Relaxed surfaces of MoO2 (I4/m)

Miller indices refer to the conventional cell with roughly a = 10.2 Å, c = 8.7 Å. A slab's termination, or an adsorbate's site, needn't be the most stable one. Unless it was free, the lattice is the bulk crystal's, which may come from another functional.

A (100) slab (36 Mo and 72 O atoms), relaxed in r2SCAN:
108
Lattice="8.8146 0 0 0 10.1029 0 0 0 29.1885" pbc="T T F"
O 0.769 8.447 7.296
O 3.709 8.417 7.387
O 6.655 8.456 7.408
O 2.21 3.028 8.279
O 5.134 3.179 8.275
Mo 5.175 8.304 8.358
O 5.136 0.346 8.515
O 8.045 2.975 8.568
O 2.226 0.411 8.696
O 8.089 0.429 8.709
O 5.209 6.368 8.664
Mo 2.015 8.514 8.739
Mo 8.353 8.543 8.747
Mo 6.435 1.728 8.805
Mo 3.743 1.839 8.841
Mo 0.804 1.817 8.937
O 2.294 6.542 8.965
O 8.093 6.556 8.968
O 3.794 8.427 9.92
O 6.583 8.422 9.93
Mo 0.788 6.836 10.171
Mo 5.202 3.187 10.328
O 0.787 8.836 10.308
O 3.754 4.608 10.351
O 6.693 4.606 10.365
O 0.814 4.73 10.385
Mo 3.975 6.529 10.351
Mo 6.428 6.526 10.352
Mo 2.17 3.181 10.482
Mo 8.386 3.289 10.587
O 6.705 1.843 10.658
O 3.764 1.837 10.803
O 0.852 1.699 10.887
O 2.326 6.737 11.607
O 8.082 6.736 11.609
O 5.199 6.697 11.852
O 5.22 3.439 12.379
O 2.256 3.386 12.523
O 8.177 3.362 12.507
O 0.804 8.366 13.246
Mo 2.059 6.821 13.559
Mo 8.364 6.818 13.562
O 0.809 5.337 13.721
O 3.708 8.148 13.66
O 6.718 8.143 13.661
O 0.829 1.204 13.8
O 3.748 5.509 13.786
O 6.68 5.515 13.77
Mo 0.857 3.221 13.927
Mo 3.961 3.566 13.858
Mo 6.479 3.566 13.866
Mo 5.21 6.927 13.945
O 6.732 1.564 14.014
O 3.722 1.58 14.075
O 8.129 3.488 15.133
O 2.325 3.504 15.194
Mo 2.071 1.502 15.342
Mo 5.264 1.848 15.281
Mo 0.803 8.245 15.263
Mo 8.368 1.503 15.35
O 5.236 3.864 15.408
O 2.272 9.656 15.438
O 8.156 9.662 15.423
O 2.311 7.029 15.547
O 8.115 7.024 15.548
O 5.216 9.834 15.487
Mo 3.957 8.353 15.646
Mo 6.466 8.35 15.649
O 5.211 6.805 15.962
O 3.769 1.707 16.701
O 6.663 1.682 16.685
O 0.812 1.63 16.83
O 0.792 8.475 17.356
O 3.675 8.435 17.599
O 6.733 8.434 17.601
O 5.259 3.37 18.322
O 8.171 3.231 18.406
Mo 3.979 1.779 18.621
O 2.298 3.225 18.55
Mo 6.577 1.887 18.726
O 5.222 0.339 18.823
O 2.286 0.463 18.843
O 8.161 0.46 18.857
Mo 0.794 1.882 18.88
O 5.194 6.335 18.9
Mo 2.02 8.645 18.857
Mo 8.382 8.642 18.857
Mo 5.195 8.335 19.038
O 2.175 6.75 19.278
O 8.201 6.744 19.289
O 3.685 8.616 20.24
O 6.701 8.629 20.243
Mo 5.211 3.252 20.271
Mo 8.15 3.229 20.367
Mo 2.027 3.341 20.404
O 3.681 4.639 20.499
O 6.633 4.658 20.513
Mo 3.945 6.629 20.461
Mo 6.422 6.658 20.469
O 0.801 8.804 20.544
O 3.637 2.094 20.64
O 0.728 4.722 20.693
O 0.727 1.889 20.934
O 6.617 2.041 20.929
Mo 0.767 6.867 20.851
O 2.248 6.716 21.8
O 8.116 6.755 21.822
O 5.176 6.726 21.912

A (101) slab (24 Mo and 48 O atoms), relaxed in r2SCAN:
72
Lattice="8.3939 0 0 -2.3141 8.0687 0 0 0 27.8595" pbc="T T F"
O 1.179 1.336 6.937
O 3.649 4.196 6.871
O 5.139 6.521 6.868
O 4.055 1.327 7.124
Mo 2.668 2.555 7.125
Mo 4.953 5.001 8.018
Mo 4.325 7.35 8.392
Mo 1.214 1.501 8.858
O -0.411 2.532 8.93
Mo 3.817 1.708 9.036
O 5.158 3.138 9.017
O 2.375 3.17 8.965
O 6.712 5.148 8.968
O 5.944 7.937 9.147
O 2.571 0.122 9.34
O 5.33 0.307 9.377
O 3.759 5.759 9.422
Mo 6.916 3.427 10.19
Mo 5.582 6.296 10.212
O 1.034 1.399 11.006
O 0.258 4.052 10.999
O 3.793 1.626 11.118
O 6.546 1.834 11.29
O 5.643 4.614 11.339
O -1.051 6.627 11.316
O 1.702 6.653 11.338
Mo 2.584 0.008 11.404
Mo 5.143 0.258 11.479
O 4.556 7.221 11.598
Mo -0.177 2.43 12.106
Mo -1.061 4.817 12.327
O 2.46 0.321 13.336
Mo 1.582 7.065 13.301
O 5.363 0.404 13.397
O 1.415 2.896 13.419
O -0.199 0.792 13.537
O 0.473 5.485 13.509
O 7.253 3.381 13.628
O 3.305 5.873 13.65
O 6.208 5.956 13.71
Mo 4.772 7.281 13.745
Mo 1.336 1.46 14.719
Mo 0.451 3.847 14.94
O 1.798 7.124 15.448
Mo 3.525 6.019 15.567
Mo 6.084 6.269 15.642
O 3.026 1.663 15.707
O -0.989 7.719 15.73
O 4.652 7.693 15.708
O 2.123 4.443 15.756
O 4.875 4.651 15.929
O 0.016 2.225 16.047
O -0.76 4.878 16.04
Mo 0.772 8.05 16.834
Mo 1.752 2.85 16.856
O 4.909 0.518 17.623
O 3.338 5.971 17.669
O 6.097 6.154 17.706
O 0.41 6.408 17.9
O 3.511 3.139 18.029
Mo 4.851 4.57 18.01
O 1.957 1.129 18.077
O 6.293 3.107 18.081
O 0.686 3.745 18.116
Mo -0.94 4.776 18.188
Mo 2.029 6.997 18.654
Mo 3.716 1.276 19.028
Mo 6 3.722 19.921
O 4.614 4.95 19.923
O -0.905 4.941 20.11
O 5.019 2.082 20.176
O 1.217 7.824 20.179

A (130) slab (48 Mo and 96 O atoms), relaxed in r2SCAN:
144
Lattice="8.8146 0 0 -4.4073 15.974 0 0 0 27.8982" pbc="T T F"
O 0.758 6.449 7.198
O 3.656 6.479 7.19
O 6.676 6.487 7.228
O -0.828 15.826 7.586
O -3.715 15.797 7.763
O 5.169 4.238 8.006
Mo 5.154 6.214 8.073
O -0.724 4.132 8.209
O 2.284 4.138 8.218
O 2.273 15.454 8.268
Mo 5.044 0.391 8.552
Mo -0.481 6.093 8.601
Mo 2.006 6.084 8.586
Mo 8.196 0.514 8.838
Mo 2.199 0.616 8.828
O 6.593 1.857 8.761
O 3.745 1.912 8.944
O 0.8 1.974 8.99
O 5.134 7.975 8.987
O -0.731 8.008 9.189
O 2.233 7.997 9.171
Mo 0.778 4.053 9.454
Mo 3.974 3.742 9.59
Mo 6.408 3.698 9.554
O 6.541 5.62 9.641
O 3.833 5.671 9.639
Mo -2.366 9.216 9.731
O 2.21 10.585 9.699
O 5.128 10.751 9.728
Mo 3.747 9.286 9.811
Mo 0.795 9.224 9.897
O -0.751 10.468 9.951
O 0.768 5.911 10.186
O 0.747 15.963 10.444
O -2.194 15.804 10.504
O 3.768 15.887 10.578
O -0.738 3.447 10.791
O 2.291 3.492 10.813
O 5.207 3.383 11.053
O -3.588 13.436 11.162
O 2.334 13.693 11.445
O -2.09 8.699 11.53
O -0.7 13.688 11.514
O 0.855 8.452 11.691
O 3.779 8.614 11.657
Mo 5.209 10.063 11.659
Mo 2.18 9.981 11.812
Mo -0.421 10.053 11.948
Mo 2.038 15.637 11.946
Mo -3.571 15.297 11.969
Mo -0.445 15.643 11.981
O -2.092 11.343 12.185
O 3.748 11.358 12.18
O 0.83 11.474 12.218
O 0.809 1.404 12.329
O 3.736 1.564 12.437
O 6.651 1.572 12.415
Mo -0.466 2.874 12.667
Mo 2.044 2.883 12.67
Mo -2.331 13.202 12.718
Mo 3.955 13.217 12.717
Mo 0.856 13.533 12.735
O 0.785 4.435 12.901
Mo 5.209 2.86 13.072
O 3.68 15.173 13.141
O 3.688 4.085 13.221
O 6.719 4.094 13.223
O -2.072 15.159 13.206
O 0.822 15.431 13.513
O 5.233 9.598 13.672
O -0.632 9.486 13.803
O 2.25 9.504 13.81
O -0.628 12.969 14.039
O 2.252 12.968 14.023
O 5.223 12.865 14.164
O 0.82 7.031 14.322
O 2.301 2.408 14.617
O 8.084 2.394 14.609
O 3.688 7.297 14.643
O 6.752 7.298 14.683
Mo 0.777 3.631 14.763
O 5.205 2.055 14.934
Mo 0.842 8.929 15.102
Mo -2.335 9.255 15.133
Mo 3.951 9.253 15.105
Mo 3.945 3.609 15.166
Mo 6.454 3.613 15.168
O -0.655 4.926 15.407
O 2.26 4.918 15.41
O 5.189 5.086 15.506
O 0.825 10.987 15.622
O -2.096 11.117 15.657
O 3.745 11.11 15.652
Mo -0.42 6.829 15.885
Mo 2.063 6.82 15.859
Mo 5.197 7.167 15.867
Mo -0.424 12.409 15.891
Mo 2.177 12.482 16.026
O 0.852 14.01 16.147
Mo 5.204 12.4 16.178
O 3.775 13.85 16.179
O -2.094 13.763 16.309
O -0.695 8.775 16.351
O 2.343 8.769 16.365
O 5.211 9.027 16.675
O 0.754 3.108 16.783
O 3.678 2.997 17.019
O 6.706 3.045 17.048
O 6.658 6.58 17.258
O 3.803 6.652 17.328
O 0.847 6.501 17.392
O 5.183 0.579 17.649
O -0.755 12 17.89
Mo 0.794 13.239 17.942
Mo 3.742 13.179 18.025
O 5.122 11.713 18.109
O 2.208 11.877 18.137
Mo -2.373 13.247 18.108
O 2.112 0.819 18.18
O 8.221 0.873 18.21
Mo 1.985 2.74 18.244
Mo -0.449 2.802 18.284
Mo 5.171 2.437 18.381
O -0.732 14.45 18.649
O 2.231 14.473 18.663
O 5.183 4.515 18.848
O -3.694 14.491 18.849
O 2.24 4.575 18.89
Mo 3.792 5.873 19.005
Mo 6.612 5.977 18.998
O -0.609 4.635 19.079
Mo 3.925 0.385 19.232
Mo 6.412 0.418 19.251
Mo 0.95 6.1 19.285
O 3.661 2.342 19.61
O 6.668 2.368 19.633
O -0.688 7.01 19.573
Mo 0.751 0.277 19.762
O 0.788 2.253 19.83
O 5.296 6.664 20.071
O 2.414 6.638 20.249
O 5.161 0.042 20.637
O 8.062 0.026 20.642
O -2.139 15.963 20.611

A (310) slab (48 Mo and 96 O atoms), relaxed in r2SCAN:
144
Lattice="8.8146 0 0 -4.4073 15.974 0 0 0 28.0019" pbc="T T F"
O 2.241 8.972 7.445
O 5.27 8.993 7.467
O -0.665 8.482 7.591
O 5.211 4.804 7.88
O 2.26 4.878 7.916
O -0.666 5.057 7.927
O 6.701 0.034 8.378
O 3.717 0.066 8.38
O -3.606 15.941 8.388
Mo 0.901 8.626 8.652
Mo -2.257 8.659 8.749
Mo 3.704 3.791 8.752
Mo 0.733 3.9 8.82
Mo 6.775 3.863 8.78
Mo 3.78 8.727 8.779
O 2.241 2.412 8.949
O 5.23 2.359 8.928
O 8.142 2.405 8.971
Mo 5.214 0.474 9.21
O 6.616 6.95 9.345
O 3.76 6.953 9.272
O 0.865 6.953 9.369
Mo 8.369 0.528 9.708
Mo 2.045 0.563 9.708
O -0.636 9.486 9.763
O 2.285 9.499 9.837
Mo 2.386 5.499 9.947
Mo 5.109 5.46 9.866
Mo -0.689 5.562 9.943
O 5.2 9.555 9.898
O 0.797 14.803 10.377
O -2.11 14.77 10.614
O 3.709 14.757 10.624
O 3.744 4.169 10.691
O 6.668 4.347 10.689
O 0.8 4.403 10.724
O 3.828 0.886 10.814
O 6.584 0.879 10.813
O 0.805 11.506 10.922
O 0.788 1.419 11.045
O -2.081 11.424 11.299
O 3.674 11.429 11.315
Mo -3.605 15.494 11.646
O 5.166 6.471 11.651
Mo -0.454 10.134 11.678
Mo 2.045 10.141 11.724
O -0.688 6.503 11.76
O 2.315 6.466 11.768
Mo 5.204 10.366 11.915
Mo -0.434 15.277 11.927
Mo 2.023 15.272 11.933
O 0.794 8.741 12.228
O -2.166 8.944 12.175
O 3.755 8.956 12.217
O -0.581 13.434 12.51
O 2.169 13.435 12.519
O -3.606 13.606 12.566
Mo 0.785 11.992 12.887
Mo 3.944 7.135 13
Mo 6.463 7.126 12.974
Mo 0.814 6.786 13.083
Mo -2.352 12.222 13.147
O -2.102 15.887 13.06
O 3.695 15.878 13.061
Mo 3.95 12.232 13.152
O 0.79 15.963 13.273
O -0.745 10.915 13.496
O 2.327 10.936 13.517
O 0.811 4.865 13.691
O 6.684 5.318 13.819
O 3.717 5.335 13.856
O 5.205 10.851 13.894
O 0.798 1.981 14.133
O -0.691 7.5 14.17
O 2.277 7.517 14.207
O 5.218 7.97 14.335
O 3.662 1.918 14.531
O 6.735 1.897 14.51
O 0.791 12.844 14.756
Mo 2.056 0.611 14.882
Mo 8.358 0.601 14.877
Mo 5.222 6.049 14.943
Mo -0.464 5.7 15.026
O -2.102 12.919 14.969
O 3.696 12.928 14.968
Mo 5.193 0.841 15.142
Mo 2.056 5.709 15.052
O -3.606 15.201 15.463
O -0.581 15.374 15.519
O 2.17 15.372 15.51
O -0.653 3.878 15.808
O 5.201 4.093 15.797
O 2.241 3.89 15.85
Mo 0.797 2.469 16.112
Mo -0.434 13.53 16.102
Mo 2.023 13.535 16.096
Mo 3.953 2.7 16.348
Mo 6.452 2.694 16.302
O 3.72 6.332 16.266
O 6.722 6.369 16.258
O 0.758 6.364 16.375
Mo -3.605 13.313 16.383
O 2.326 1.411 16.729
O 8.081 1.406 16.713
O 5.195 11.414 16.985
O 5.213 1.33 17.106
O -0.58 11.947 17.216
O 2.177 11.954 17.217
O 5.207 8.432 17.304
O 2.261 8.488 17.339
O -0.663 8.666 17.337
O -2.11 14.037 17.415
O 3.709 14.05 17.406
O 0.797 14.004 17.652
O 0.792 3.281 18.127
Mo -2.021 7.335 18.08
Mo 3.718 7.272 18.084
O 6.693 3.336 18.189
Mo 0.702 7.374 18.161
O 3.771 3.35 18.263
Mo -2.362 12.271 18.321
Mo 3.962 12.306 18.321
O 2.209 5.885 18.681
O 5.272 5.882 18.657
O -0.648 5.882 18.754
Mo 0.807 12.359 18.82
O -2.165 10.422 19.08
O 3.734 10.429 19.058
O 0.823 10.474 19.101
Mo -0.628 4.107 19.248
Mo 5.14 8.934 19.208
Mo 2.368 8.971 19.247
Mo 2.15 4.176 19.278
Mo -0.703 9.042 19.276
Mo 5.308 4.208 19.374
O -0.69 12.767 19.649
O 5.209 12.867 19.641
O 2.294 12.799 19.651
O 3.742 7.775 20.1
O -2.147 7.955 20.111
O 0.804 8.029 20.147
O 3.742 4.353 20.435
O 0.862 3.841 20.559
O 6.648 3.861 20.581

A (101) slab (48 Mo and 96 O atoms), relaxed in r2SCAN:
144
Lattice="8.3939 0 0 -3.7658 16.1373 0 0 0 28.0921" pbc="T T F"
O 7.178 1.322 6.974
O 5.353 3.394 6.978
O 3.285 6.556 7.044
O 1.097 9.39 6.974
O -0.728 11.462 6.978
O -2.796 14.624 7.044
O 2.484 3.794 7.23
Mo 4.046 4.789 7.232
O 4.797 11.863 7.23
Mo -2.035 12.858 7.232
Mo 5.767 1.918 8.125
Mo -0.313 9.987 8.125
Mo -0.197 1.874 8.499
Mo 2.117 9.943 8.499
Mo 3.433 6.477 8.965
O 4.873 7.755 9.037
Mo -2.647 14.545 8.965
O -1.207 15.824 9.036
O 5.423 0.187 9.076
O 3.92 2.235 9.123
Mo 2.915 3.918 9.143
O 4.718 4.901 9.073
O -0.657 8.255 9.076
O -2.16 10.304 9.124
Mo 5.229 11.986 9.143
O -1.362 12.969 9.073
O 8.316 0.156 9.253
O 2.236 8.224 9.253
O 1.734 5.553 9.447
O 4.048 13.621 9.447
O 1.151 2.849 9.483
O 6.825 2.856 9.53
O 0.745 10.924 9.53
O 3.464 10.918 9.484
Mo 3.713 0.465 10.297
Mo 6.838 0.956 10.319
Mo 6.027 8.533 10.297
Mo 0.758 9.025 10.319
O 3.385 6.678 11.113
O 6.149 6.692 11.106
O -2.695 14.746 11.113
O 0.07 14.761 11.106
O 2.843 3.963 11.224
O 5.157 12.031 11.224
O 2.284 1.26 11.398
O 5.205 1.361 11.446
O -0.142 4.587 11.445
O 0.592 7.241 11.423
O 4.598 9.328 11.398
O -0.875 9.43 11.446
O 2.172 12.656 11.445
O 2.906 15.31 11.423
Mo 1.62 5.571 11.511
Mo 3.934 13.64 11.511
Mo 1.156 3.042 11.586
Mo 3.47 11.111 11.586
O -0.383 1.687 11.705
O 1.931 9.755 11.705
Mo 4.71 7.557 12.214
Mo -1.37 15.626 12.213
Mo -1.145 7.749 12.435
Mo 1.169 15.818 12.435
Mo 0.287 4.588 13.408
O 1.957 5.603 13.443
Mo 2.601 12.657 13.408
O 4.271 13.672 13.443
O 1.236 2.79 13.503
O 4.721 5.898 13.526
O 3.55 10.859 13.503
O -1.36 13.966 13.525
O -0.926 6.09 13.616
O 3.143 8.029 13.645
O 1.388 14.159 13.616
O -2.937 16.097 13.645
O 3.576 0.153 13.735
O 5.89 8.222 13.736
O 6.34 0.447 13.818
O 7.061 3.26 13.757
O 0.26 8.515 13.818
O 0.981 11.329 13.757
Mo 8.009 1.463 13.852
Mo 1.929 9.531 13.852
Mo 3.362 6.37 14.826
Mo -2.718 14.439 14.826
Mo 5.9 6.562 15.048
Mo -0.18 14.631 15.047
O 0.286 4.364 15.556
O 2.6 12.432 15.556
Mo 6.676 0.479 15.75
Mo 7.14 3.009 15.675
Mo 0.597 8.548 15.75
Mo 1.061 11.077 15.675
O 0.045 1.463 15.815
O 3.091 4.689 15.815
O 1.625 6.878 15.837
O 2.359 9.532 15.815
O 5.405 12.758 15.815
O 3.939 14.947 15.837
O 6.012 4.791 15.863
O -0.068 12.859 15.863
O 5.454 2.087 16.037
O -0.626 10.156 16.037
O -1.168 7.441 16.148
O 1.146 15.51 16.148
O 4.461 7.427 16.155
O -1.619 15.496 16.155
Mo 1.459 5.094 16.942
Mo 3.773 13.163 16.942
Mo 4.584 5.586 16.964
Mo -1.496 13.655 16.964
O 1.471 3.194 17.731
O 3.785 11.262 17.731
O 6.563 0.497 17.813
O 7.146 3.201 17.777
O 0.483 8.566 17.814
O 1.066 11.269 17.777
O -0.02 5.894 18.007
O 2.294 13.963 18.007
Mo 5.382 2.132 18.117
O 4.377 3.815 18.137
Mo -0.698 10.201 18.117
O -1.703 11.884 18.137
O 3.579 1.149 18.189
O 2.874 5.864 18.186
O 5.738 6.364 18.224
O 5.893 9.218 18.189
O -3.206 13.933 18.185
O -0.342 14.433 18.224
Mo -1.216 7.642 18.296
Mo 1.099 15.711 18.295
Mo 0.099 4.176 18.761
Mo 2.413 12.244 18.761
Mo 2.53 4.132 19.135
Mo 4.844 12.201 19.135
Mo 4.252 1.262 20.029
O 5.813 2.256 20.031
Mo -1.828 9.33 20.029
O -0.267 10.325 20.031
O -1.068 7.563 20.217
O 1.247 15.632 20.217
O 2.944 2.657 20.282
O 1.119 4.728 20.286
O 5.258 10.726 20.282
O 3.433 12.797 20.286

A (301) slab (48 Mo and 96 O atoms), relaxed in r2SCAN:
144
Lattice="10.1029 0 0 -5.0514 14.154 0 0 0 27.1875" pbc="T T F"
O 8.079 4.97 6.296
O 5.389 1.013 6.641
O 1.497 1.384 6.917
O 3.389 3.314 7.099
Mo 3.436 1.417 7.154
O -1.496 10.787 7.213
O 1.715 7.75 7.433
Mo 6.699 0.248 7.581
O -0.181 3.255 7.741
Mo 8.317 4.378 7.85
O 3.049 12.829 7.825
O 0.588 12.591 7.871
Mo 1.747 3.1 8.081
Mo -1.348 12.424 8.134
O 6.94 3.157 8.177
O -3.308 12.843 8.162
Mo 8.455 1.898 8.402
O -1.562 8.165 8.478
O 3.757 0.376 8.726
Mo 2.013 11.41 8.721
Mo 1.7 0.687 8.834
O 1.849 4.95 8.765
O 3.207 9.898 8.824
O 9.821 0.564 8.981
Mo 1.851 8.256 9.006
O 0.625 9.948 8.978
Mo -1.389 10.147 9.026
O -3.372 10.029 9.309
O 7.113 0.622 9.37
O -1.592 5.41 9.399
O 3.425 7.212 9.639
Mo 3.447 13.209 9.797
O 1.886 2.406 9.851
Mo -3.068 11.879 9.896
O 0.426 7.232 9.951
O -1.042 11.918 10.011
O 6.403 7.246 10.121
Mo -1.677 7.377 10.124
O 4.938 11.959 10.057
O 8.626 2.635 10.334
Mo 1.869 5.995 10.293
O 1.904 12.098 10.543
Mo 3.472 10.808 10.693
O -3.199 13.757 10.683
O -1.39 9.167 10.888
O 3.264 4.495 11.035
O 0.606 4.488 11.141
Mo 6.707 8.957 11.111
O 2.251 9.23 11.146
O 4.77 9.214 11.178
Mo -1.333 4.348 11.317
O 6.759 4.632 11.383
O 3.555 14.07 11.543
Mo 3.324 7.785 11.604
O -3.22 11.031 11.743
Mo 2.065 3.18 11.804
O -1.416 6.315 11.865
Mo 6.715 6.656 12.042
O 3.264 1.668 12.1
O 0.611 1.76 12.152
Mo 8.779 1.98 12.176
O 4.739 6.524 12.161
O 2.118 6.418 12.267
O 6.781 1.806 12.464
Mo 1.926 0.109 12.579
O 3.543 11.355 12.57
O -1.578 12.989 12.762
Mo 7.04 3.659 13.047
Mo 3.442 4.954 12.982
O 6.932 8.34 12.976
O -1.042 3.704 13.19
O -4.614 13.155 13.192
O 4.937 3.726 13.267
O 1.365 13.177 13.269
Mo 3.385 13.223 13.411
O 3.493 8.541 13.482
Mo -3.12 11.927 13.475
O 1.9 3.892 13.696
Mo 3.448 2.619 13.879
O 6.882 5.526 13.887
O 8.696 0.921 13.994
O -1.795 10.463 14.191
Mo 6.698 0.748 14.282
O 4.763 0.967 14.307
O 5.686 10.357 14.297
O 2.11 1.06 14.358
Mo 3.711 10.226 14.415
O 1.739 10.567 14.594
O 3.542 5.85 14.715
Mo -1.743 13.701 14.655
O 6.87 2.812 14.915
Mo -3.001 9.096 14.855
O 3.667 12.25 15.075
Mo 1.656 12.534 15.142
O -1.928 7.651 15.312
O 5.655 7.667 15.279
Mo 3.719 7.925 15.347
O -0.283 12.393 15.318
O -2.941 12.386 15.423
O 1.713 7.714 15.571
O 3.52 3.125 15.775
Mo 6.954 6.073 15.764
O -1.581 4.784 15.915
O 6.852 0.093 16.124
Mo -1.547 10.886 16.165
Mo 2.001 9.504 16.335
O 4.023 9.636 16.337
O 5.487 4.923 16.401
O 1.363 4.964 16.449
O -0.103 9.65 16.507
O 3.485 0.322 16.607
Mo 3.39 5.003 16.562
Mo 6.978 3.673 16.66
O -3.102 9.669 16.819
O 8.364 2.104 17.085
O 3.694 6.852 17.15
O 1.918 11.473 17.06
Mo 1.712 6.734 17.433
O 5.655 2.164 17.478
O -0.302 6.934 17.48
Mo -1.528 8.626 17.452
Mo 3.671 2.04 17.624
O 7.22 6.983 17.634
O 1.615 2.353 17.734
Mo -1.691 5.471 17.737
O -1.528 11.931 17.693
O 1.886 8.718 17.981
Mo 7.02 0.83 18.053
O 3.631 4.038 18.297
Mo 1.672 4.458 18.326
O 3.484 13.731 18.294
Mo -1.428 13.782 18.377
O 7.377 4.052 18.633
O -0.266 4.29 18.588
Mo 2.107 12.506 18.608
O 0.502 13.628 18.713
Mo 8.782 2.48 18.874
O -1.392 9.131 19.025
O 1.817 6.094 19.246
Mo 1.936 1.312 19.305
O -3.068 13.568 19.359
O 3.876 1.342 19.54
O -0.015 1.717 19.82
O 2.336 11.915 20.164

A (301) slab (48 Mo and 96 O atoms), relaxed in r2SCAN:
144
Lattice="10.1029 0 0 -5.0514 14.154 0 0 0 27.1875" pbc="T T F"
O 8.071 4.973 6.295
O 5.382 1.005 6.641
O 1.498 1.391 6.918
Mo 3.438 1.427 7.165
O 3.428 3.319 7.187
O -1.497 10.783 7.212
O 1.712 7.751 7.436
Mo 6.701 0.246 7.582
O -0.189 3.259 7.733
Mo 8.31 4.381 7.849
O 3.048 12.829 7.823
O 0.588 12.586 7.868
Mo 1.739 3.1 8.091
Mo -1.342 12.416 8.135
O 6.933 3.157 8.171
O -3.301 12.849 8.157
Mo 8.449 1.902 8.4
O -1.564 8.163 8.479
O 3.758 0.366 8.721
Mo 2.016 11.406 8.721
Mo 1.698 0.687 8.835
O 1.833 4.953 8.768
O 3.209 9.897 8.823
O 9.824 0.562 8.976
Mo 1.85 8.254 9.01
O 0.624 9.949 8.978
Mo -1.39 10.144 9.027
O -3.374 10.028 9.308
O 7.112 0.623 9.37
O -1.596 5.409 9.399
O 3.423 7.208 9.64
Mo 3.449 13.209 9.796
O 1.878 2.409 9.854
Mo -3.07 11.878 9.894
O 0.424 7.235 9.956
O -1.042 11.915 10.012
O 6.401 7.245 10.122
Mo -1.679 7.377 10.127
O 4.939 11.959 10.054
O 8.626 2.633 10.332
Mo 1.867 5.996 10.298
O 1.904 12.098 10.541
Mo 3.471 10.807 10.694
O -3.2 13.76 10.679
O -1.392 9.168 10.889
O 3.26 4.495 11.038
O 0.602 4.489 11.146
Mo 6.705 8.956 11.112
O 2.25 9.233 11.145
O 4.769 9.213 11.178
Mo -1.337 4.346 11.316
O 6.756 4.63 11.382
O 3.556 14.069 11.542
Mo 3.321 7.785 11.604
O -3.221 11.032 11.74
Mo 2.061 3.183 11.81
O -1.419 6.313 11.866
Mo 6.712 6.655 12.044
O 3.262 1.67 12.1
O 0.61 1.76 12.154
Mo 8.778 1.979 12.175
O 4.738 6.522 12.164
O 2.117 6.42 12.273
O 6.78 1.805 12.464
Mo 1.926 0.109 12.578
O 3.545 11.358 12.57
O -1.577 12.989 12.757
Mo 7.038 3.658 13.047
Mo 3.441 4.955 12.985
O 6.931 8.34 12.976
O -1.044 3.703 13.189
O -4.613 13.156 13.191
O 4.935 3.726 13.267
O 1.367 13.178 13.269
Mo 3.387 13.224 13.411
O 3.494 8.542 13.482
Mo -3.119 11.926 13.474
O 1.9 3.892 13.701
Mo 3.447 2.618 13.88
O 6.88 5.524 13.888
O 8.696 0.923 13.994
O -1.794 10.462 14.185
Mo 6.699 0.749 14.283
O 4.764 0.968 14.304
O 5.687 10.359 14.294
O 2.112 1.058 14.358
Mo 3.713 10.227 14.415
O 1.741 10.569 14.592
Mo -1.738 13.698 14.649
O 3.543 5.85 14.718
O 6.869 2.813 14.916
Mo -2.999 9.097 14.854
O 3.669 12.252 15.076
Mo 1.659 12.535 15.142
O -1.928 7.648 15.313
O 5.657 7.669 15.28
Mo 3.721 7.926 15.347
O -0.28 12.392 15.312
O -2.938 12.387 15.421
O 1.714 7.714 15.569
O 3.522 3.122 15.779
Mo 6.955 6.075 15.765
O -1.581 4.783 15.918
O 6.851 0.095 16.126
Mo -1.545 10.885 16.161
Mo 2.001 9.504 16.331
O 4.025 9.637 16.336
O 5.486 4.922 16.404
O 1.364 4.967 16.447
O -0.101 9.646 16.501
O 3.495 0.319 16.604
Mo 3.392 5.004 16.564
Mo 6.976 3.673 16.662
O -3.101 9.674 16.818
O 8.364 2.104 17.088
O 1.918 11.473 17.059
O 3.696 6.853 17.151
Mo 1.713 6.738 17.431
Mo -1.528 8.627 17.448
O 5.652 2.166 17.482
O -0.302 6.933 17.48
Mo 3.675 2.041 17.623
O 7.216 6.985 17.635
O 1.616 2.362 17.737
Mo -1.693 5.476 17.738
O -1.511 11.929 17.69
O 1.886 8.719 17.978
Mo 7.027 0.826 18.058
O 3.623 4.033 18.302
Mo 1.664 4.465 18.323
O 3.492 13.726 18.289
Mo -1.417 13.782 18.368
O 7.377 4.053 18.635
O -0.266 4.295 18.591
Mo 2.115 12.5 18.609
O 0.511 13.622 18.726
Mo 8.776 2.482 18.876
O -1.39 9.131 19.022
O 1.819 6.099 19.246
Mo 1.936 1.301 19.294
O -3.106 13.563 19.271
O 3.876 1.336 19.54
O -0.008 1.723 19.817
O 2.353 11.907 20.162
